Computed properties of Ra2LaAsO6 (Fm-3m)

This crystal was built from Ra2LaBiO6 (R-3; itself a constructed crystal) by replacing Bi by As.

Method
Our DFT code relaxed the cell in PBEsol, with our DFT code's soft PAW datasets, plane waves to 540 eV, Gaussian smearing of 0.02 eV. That geometry also served for the hybrid HSE06 (our DFT code). A copy was also relaxed with the machine-learned potential PET-MAD-S 1.6.

Computing times, on virtual CPUs of a shared AMD EPYC server
Method | k-points | One run
PBEsol (our DFT code) | 5×5×5 | 16 s on 1 CPU
r2SCAN (our DFT code) | 5×5×5 | 20 s on 1 CPU
B1WC (VASP) | 3×3×3 | not given
HSE06 (our DFT code) | 3×3×3 | 37 s on 1 CPU
HSE06+BSE (VASP) | 4×4×4 | not given
PET-MAD-S 1.6 | n/a | under 1 s on 1 CPU
One run is the wall time to compute the 10-atom cell from scratch, at fixed geometry with those k-points, plus any analysis of its bands, orbitals and charges, which differs between methods. The time of a method with +BSE in its name includes its semilocal bands and screening, but not the run whose gap it borrows.

Spin-orbit coupling is left out of the properties listed below, though the crystal holds Ra.

Structure
The crystal is cubic (Fm-3m). Its primitive cell in fractional coordinates:
a, b, c = 5.974, 5.974, 5.974 Å; α, β, γ = 60°, 60°, 60°
O 0.2782 0.7218 0.7218
O 0.7218 0.2782 0.2782
O 0.7218 0.2782 0.7218
O 0.2782 0.7218 0.2782
O 0.7218 0.7218 0.2782
O 0.2782 0.2782 0.7218
La 0 0 0
As 0.5 0.5 0.5
Ra 0.25 0.25 0.25
Ra 0.75 0.75 0.75

La has 6 O at 2.35 Å; As has 6 O at 1.87 Å.

Stability
At 0 K, PBEsol finds no imaginary vibration at the zone centre.

Properties
Property | Method and value
Band gap (eV) | PBEsol gives 3.65, HSE06 gives 5.41
Formation energy (eV/atom) | PBEsol gives −2.557
Volume per atom (Å³) | PBEsol gives 15.08, PET-MAD-S 1.6 gives 15.38
Mean static permittivity | PBEsol gives 22.3
Bulk modulus (GPa) | PBEsol gives 136, PET-MAD-S 1.6 gives 127
Harmonic-mean electron mass (m_e) | PBEsol gives 0.567

In PBEsol the gap is nearly direct; the valence edge is mainly O p; the conduction edge is mainly O p and As s.